Relaxed crystal structures

FePO4 (C2), relaxed in r2SCAN+U:
{"group": "C2", "cell": {"a": 14.595, "b": 9.16, "c": 5.199, "beta": 89.89}, "sites": [["Fe", "2a", 0, 0.1115, 0], ["P", "2b", 0, 0.8977, 0.5], ["Fe", "4c", 0.2019, 0.8378, 0.3291], ["P", "4c", 0.2001, 0.1949, 0.1719], ["O", "4c", 0.9656, -0.0053, 0.2787], ["O", "4c", 0.1019, 0.2252, 0.0809], ["O", "4c", 0.079, 0.8003, 0.4093], ["O", "4c", 0.2097, 0.0357, 0.2564], ["O", "4c", 0.2203, 0.2969, 0.3975], ["O", "4c", 0.2682, 0.2231, 0.9533]]}

FePO4 (P1), relaxed in r2SCAN+U:
{"group": "P1", "cell": {"a": 8.394, "b": 8.639, "c": 5.085, "alpha": 89.98, "beta": 89.79, "gamma": 63.85}, "sites": [["Fe", "1a", 0.8885, 0.1115, 0], ["Fe", "1a", 0.3713, 0.0464, 0.2676], ["Fe", "1a", 0.977, 0.6325, 0.636], ["P", "1a", 0.1148, 0.8998, 0.4985], ["P", "1a", 0.0103, 0.3993, 0.1392], ["P", "1a", 0.617, 0.9923, 0.7653], ["O", "1a", 0.9626, 0.9695, 0.2971], ["O", "1a", 0.0638, 0.02, 0.7395], ["O", "1a", 0.8765, 0.3265, 0.0857], ["O", "1a", 0.6729, 0.1263, 0.8766], ["O", "1a", 0.2864, 0.8899, 0.3778], ["O", "1a", 0.1447, 0.7182, 0.5803], ["O", "1a", 0.1771, 0.2635, 0.2726], ["O", "1a", 0.7757, 0.8135, 0.7749], ["O", "1a", 0.9223, 0.5555, 0.3217], ["O", "1a", 0.5541, 0.0403, 0.4814], ["O", "1a", 0.0644, 0.4537, 0.8799], ["O", "1a", 0.4641, 0.9905, -0.0715]]}

FeP2O6 (I-42m), relaxed in r2SCAN+U:
{"group": "I-42m", "cell": {"a": 8.549, "c": 9.718}, "sites": [["Fe", "4d", 0, 0.5, 0.25], ["P", "8g", 0.2453, 0, 0.5], ["O", "8i", 0.1294, 0.1294, 0.4393], ["O", "16j", 0.3331, 0.0648, 0.6191]]}

FeP2O6 (I4122), relaxed in r2SCAN+U:
{"group": "I4_122", "cell": {"a": 10.316, "c": 9.749}, "sites": [["Fe", "4a", 0, 0, 0], ["P", "8f", 0.8581, 0.25, 0.125], ["O", "8e", 0.7583, 0.2417, 0], ["O", "16g", 0.9322, 0.1264, 0.137]]}
